Relaxed structures: P-3m1 TiS2(0001) on P212121 BaSiO3(001)

10 cells of TiS2(0001) on 4 of BaSiO3(001), with [5-4-10] along [100]; the film is strained by +3.6% and −2.4% in the plane and −0.2% along its normal. The learned potential PET-MAD placed the film on the substrate, for up to three pairs of terminations. DFT then relaxed up to 6 Å on each side of the interface, with the rest of the substrate held and the rest of the film rigid, and the same atoms of each slab alone.

The interface (24 Ba, 72 O, 80 S, 24 Si and 40 Ti atoms), relaxed in r2SCAN+rVV10:
240
Lattice="-9.1388 0 0 -4.5694 -11.153 0 0 0 53.76" pbc="T T F"
O -10.235 -8.881 7.298
O -5.666 -8.881 7.298
O -10.235 -3.305 7.298
O -5.666 -3.305 7.298
Ba -7.881 -7.36 7.588
Ba -3.311 -7.36 7.588
Ba -7.881 -1.784 7.588
Ba -3.311 -1.784 7.588
O -10.241 -5.999 8.085
O -5.672 -5.999 8.085
O -5.672 -0.422 8.085
O -1.102 -0.422 8.085
Si -9.937 -10.025 8.354
Si -5.368 -10.025 8.354
Si -9.937 -4.449 8.354
Si -5.368 -4.449 8.354
O -12.868 -9.98 8.735
O -8.299 -9.98 8.735
O -8.299 -4.404 8.735
O -3.729 -4.404 8.735
O -10.582 -9.638 9.864
O -6.013 -9.638 9.864
O -10.582 -4.061 9.864
O -6.013 -4.061 9.864
Si -12.206 -9.497 10.183
Si -7.636 -9.497 10.183
Si -7.636 -3.92 10.183
Si -3.067 -3.92 10.183
O -7.934 -7.926 10.372
O -3.364 -7.926 10.372
O -7.934 -2.349 10.372
O -3.364 -2.349 10.372
Ba -10.164 -6.618 11.038
Ba -5.594 -6.618 11.038
Ba -5.594 -1.042 11.038
Ba -1.025 -1.042 11.038
O -12.549 -10.489 11.388
O -7.98 -10.489 11.388
O -7.98 -4.912 11.388
O -3.41 -4.912 11.388
O -10.297 -7.723 13.422
O -5.727 -7.723 13.422
O -5.727 -2.147 13.422
O -1.158 -2.147 13.422
Ba -12.654 -9.397 13.745
Ba -8.085 -9.397 13.745
Ba -8.085 -3.82 13.745
Ba -3.515 -3.82 13.745
O -10.31 -10.706 14.333
O -5.74 -10.706 14.333
O -10.31 -5.129 14.333
O -5.74 -5.129 14.333
Si -10.61 -6.682 14.596
Si -6.04 -6.682 14.596
Si -6.04 -1.105 14.596
Si -1.471 -1.105 14.596
O -7.663 -6.795 14.965
O -3.093 -6.795 14.965
O -7.663 -1.219 14.965
O -3.093 -1.219 14.965
O -9.948 -7.146 16.054
O -5.378 -7.146 16.054
O -5.378 -1.569 16.054
O -0.809 -1.569 16.054
Si -8.325 -7.26 16.423
Si -3.756 -7.26 16.423
Si -8.325 -1.683 16.423
Si -3.756 -1.683 16.423
O -12.595 -8.812 16.686
O -8.025 -8.812 16.686
O -8.025 -3.236 16.686
O -3.456 -3.236 16.686
Ba -10.37 -10.121 17.273
Ba -5.8 -10.121 17.273
Ba -10.37 -4.544 17.273
Ba -5.8 -4.544 17.273
O -8.012 -6.218 17.596
O -3.443 -6.218 17.596
O -8.012 -0.641 17.596
O -3.443 -0.641 17.596
O -10.249 -9.014 19.64
O -5.678 -8.989 19.622
O -10.237 -3.434 19.629
O -5.675 -3.443 19.633
Ba -7.88 -7.321 19.975
Ba -3.302 -7.313 19.98
Ba -7.867 -1.751 19.96
Ba -3.314 -1.755 19.961
O -10.213 -6.008 20.634
O -5.649 -6.02 20.626
O -5.644 -0.44 20.623
O -1.078 -0.418 20.584
Si -9.92 -10.026 20.835
Si -5.347 -10.007 20.811
Si -5.341 -4.456 20.826
Si -9.908 -4.442 20.827
O -3.711 -4.33 21.14
O -12.863 -9.878 21.151
O -8.296 -9.888 21.167
O -8.281 -4.316 21.153
O -10.582 -9.559 22.29
O -6.013 -9.54 22.266
O -5.994 -3.976 22.279
O -10.573 -3.946 22.273
Si -7.629 -3.898 22.644
Si -3.076 -3.897 22.635
Si -12.219 -9.472 22.652
Si -7.643 -9.474 22.657
O -7.95 -7.926 22.926
O -3.374 -7.916 22.9
O -7.927 -2.339 22.872
O -3.395 -2.341 22.857
Ba -1.028 -1.045 23.337
Ba -5.6 -6.608 23.448
Ba -5.608 -1.03 23.444
Ba -10.16 -6.563 23.46
O -12.553 -10.603 23.719
O -7.944 -10.609 23.735
O -7.949 -5.005 23.737
O -3.374 -5.016 23.722
S -11.587 -11.036 26.533
S -8.378 -9.922 26.519
S -5.192 -8.809 26.506
S -11.14 -7.703 26.515
S -7.924 -6.578 26.506
S -4.72 -5.448 26.534
S -10.675 -4.34 26.507
S -7.47 -3.223 26.503
S -4.265 -2.113 26.516
S -1.071 -0.996 26.571
Ti -6.45 -10.281 27.933
Ti -12.373 -9.209 27.936
Ti -9.154 -8.098 27.902
Ti -5.958 -6.953 27.923
Ti -2.754 -5.842 27.927
Ti -8.713 -4.739 27.898
Ti -5.531 -3.606 27.911
Ti -8.213 -1.397 27.94
Ti -5.049 -0.255 27.913
Ti -2.302 -2.509 27.955
S -4.459 -10.692 29.32
S -10.397 -9.569 29.318
S -7.196 -8.451 29.326
S -3.996 -7.35 29.314
S -9.933 -6.237 29.306
S -6.75 -5.115 29.307
S -3.547 -4.007 29.314
S -9.471 -2.897 29.32
S -6.268 -1.775 29.334
S -3.086 -0.661 29.323
S -11.647 -11.104 32.245
S -8.449 -9.989 32.245
S -5.25 -8.874 32.245
S -11.19 -7.758 32.245
S -7.992 -6.643 32.245
S -4.793 -5.528 32.245
S -10.733 -4.412 32.245
S -7.535 -3.297 32.245
S -4.336 -2.182 32.245
S -1.137 -1.067 32.245
Ti -6.48 -10.375 33.644
Ti -12.421 -9.259 33.644
Ti -9.222 -8.144 33.644
Ti -6.023 -7.029 33.644
Ti -2.825 -5.914 33.644
Ti -8.765 -4.798 33.644
Ti -5.566 -3.683 33.644
Ti -2.368 -2.568 33.644
Ti -8.308 -1.452 33.644
Ti -5.109 -0.337 33.644
S -4.514 -10.761 35.042
S -10.454 -9.646 35.042
S -7.256 -8.53 35.042
S -4.057 -7.415 35.042
S -9.997 -6.3 35.042
S -6.799 -5.184 35.042
S -3.6 -4.069 35.042
S -9.54 -2.954 35.042
S -6.342 -1.839 35.042
S -3.143 -0.723 35.042
S -11.647 -11.104 37.956
S -8.449 -9.989 37.956
S -5.25 -8.874 37.956
S -11.19 -7.758 37.956
S -7.992 -6.643 37.956
S -4.793 -5.528 37.956
S -10.733 -4.412 37.956
S -7.535 -3.297 37.956
S -4.336 -2.182 37.956
S -1.137 -1.067 37.956
Ti -6.48 -10.375 39.355
Ti -12.421 -9.259 39.355
Ti -9.222 -8.144 39.355
Ti -6.023 -7.029 39.355
Ti -2.825 -5.914 39.355
Ti -8.765 -4.798 39.355
Ti -5.566 -3.683 39.355
Ti -2.368 -2.568 39.355
Ti -8.308 -1.452 39.355
Ti -5.109 -0.337 39.355
S -4.514 -10.761 40.753
S -10.454 -9.646 40.753
S -7.256 -8.53 40.753
S -4.057 -7.415 40.753
S -9.997 -6.3 40.753
S -6.799 -5.184 40.753
S -3.6 -4.069 40.753
S -9.54 -2.954 40.753
S -6.342 -1.839 40.753
S -3.143 -0.723 40.753
S -8.505 -10.058 43.659
S -5.306 -8.943 43.659
S -11.246 -7.827 43.659
S -8.048 -6.712 43.659
S -4.849 -5.597 43.659
S -10.789 -4.481 43.659
S -7.591 -3.366 43.659
S -4.392 -2.251 43.659
S -1.194 -1.135 43.659
S -7.134 -0.02 43.659
Ti -6.542 -10.437 45.055
Ti -12.482 -9.321 45.055
Ti -9.283 -8.206 45.055
Ti -6.085 -7.091 45.055
Ti -2.886 -5.976 45.055
Ti -8.826 -4.86 45.055
Ti -5.628 -3.745 45.055
Ti -2.429 -2.63 45.055
Ti -8.37 -1.514 45.055
Ti -5.171 -0.399 45.055
S -4.574 -10.834 46.457
S -10.515 -9.718 46.457
S -7.316 -8.603 46.457
S -4.117 -7.488 46.457
S -10.058 -6.372 46.457
S -6.859 -5.257 46.457
S -3.66 -4.142 46.457
S -9.601 -3.026 46.457
S -6.402 -1.911 46.457
S -3.204 -0.796 46.457

The strained slab of P-3m1 TiS2(0001) alone (80 S and 40 Ti atoms), relaxed in r2SCAN+rVV10:
120
Lattice="-9.1388 0 0 -4.5694 -11.153 0 0 0 33.6" pbc="T T F"
S -11.596 -11.033 6.843
S -8.395 -9.918 6.843
S -5.198 -8.802 6.843
S -11.138 -7.686 6.841
S -7.941 -6.572 6.844
S -4.742 -5.456 6.843
S -10.681 -4.341 6.844
S -7.485 -3.228 6.845
S -4.285 -2.111 6.843
S -1.085 -0.996 6.845
Ti -6.429 -10.316 8.248
Ti -12.365 -9.201 8.242
Ti -9.167 -8.082 8.243
Ti -5.967 -6.971 8.244
Ti -2.773 -5.854 8.241
Ti -5.519 -3.619 8.244
Ti -2.318 -2.512 8.247
Ti -8.261 -1.392 8.244
Ti -5.057 -0.276 8.244
Ti -8.712 -4.74 8.251
S -4.465 -10.693 9.641
S -10.406 -9.579 9.64
S -7.207 -8.463 9.64
S -4.008 -7.347 9.64
S -9.95 -6.234 9.642
S -6.751 -5.117 9.642
S -3.553 -4.002 9.642
S -9.493 -2.887 9.642
S -6.294 -1.771 9.64
S -3.095 -0.656 9.642
S -11.652 -11.1 12.548
S -8.454 -9.984 12.548
S -5.255 -8.869 12.548
S -11.195 -7.754 12.548
S -7.997 -6.638 12.548
S -4.798 -5.523 12.548
S -10.738 -4.408 12.548
S -7.54 -3.293 12.548
S -4.341 -2.177 12.548
S -1.143 -1.062 12.548
Ti -6.485 -10.37 13.946
Ti -12.426 -9.255 13.946
Ti -9.227 -8.14 13.946
Ti -6.028 -7.024 13.946
Ti -2.83 -5.909 13.946
Ti -8.77 -4.794 13.946
Ti -5.572 -3.678 13.946
Ti -2.373 -2.563 13.946
Ti -8.313 -1.448 13.946
Ti -5.114 -0.333 13.946
S -4.519 -10.756 15.344
S -10.459 -9.641 15.344
S -7.261 -8.526 15.344
S -4.062 -7.41 15.344
S -10.002 -6.295 15.344
S -6.804 -5.18 15.344
S -3.605 -4.065 15.344
S -9.545 -2.949 15.344
S -6.347 -1.834 15.344
S -3.148 -0.719 15.344
S -11.652 -11.1 18.259
S -8.454 -9.984 18.259
S -5.255 -8.869 18.259
S -11.195 -7.754 18.259
S -7.997 -6.638 18.259
S -4.798 -5.523 18.259
S -10.738 -4.408 18.259
S -7.54 -3.293 18.259
S -4.341 -2.177 18.259
S -1.143 -1.062 18.259
Ti -6.485 -10.37 19.657
Ti -12.426 -9.255 19.657
Ti -9.227 -8.14 19.657
Ti -6.028 -7.024 19.657
Ti -2.83 -5.909 19.657
Ti -8.77 -4.794 19.657
Ti -5.572 -3.678 19.657
Ti -2.373 -2.563 19.657
Ti -8.313 -1.448 19.657
Ti -5.114 -0.333 19.657
S -4.519 -10.756 21.055
S -10.459 -9.641 21.055
S -7.261 -8.526 21.055
S -4.062 -7.41 21.055
S -10.002 -6.295 21.055
S -6.804 -5.18 21.055
S -3.605 -4.065 21.055
S -9.545 -2.949 21.055
S -6.347 -1.834 21.055
S -3.148 -0.719 21.055
S -8.51 -10.053 23.961
S -5.311 -8.938 23.961
S -11.251 -7.823 23.961
S -8.053 -6.707 23.961
S -4.854 -5.592 23.961
S -10.794 -4.477 23.961
S -7.596 -3.361 23.961
S -4.397 -2.246 23.961
S -1.199 -1.131 23.961
S -7.139 -0.016 23.961
Ti -6.547 -10.432 25.357
Ti -12.487 -9.317 25.357
Ti -9.288 -8.202 25.357
Ti -6.09 -7.086 25.357
Ti -2.891 -5.971 25.357
Ti -8.832 -4.856 25.357
Ti -5.633 -3.74 25.357
Ti -2.434 -2.625 25.357
Ti -8.374 -1.51 25.357
Ti -5.176 -0.394 25.357
S -4.579 -10.829 26.759
S -10.52 -9.714 26.759
S -7.321 -8.598 26.759
S -4.122 -7.483 26.759
S -10.063 -6.368 26.759
S -6.864 -5.253 26.759
S -3.666 -4.137 26.759
S -9.606 -3.022 26.759
S -6.407 -1.907 26.759
S -3.208 -0.791 26.759
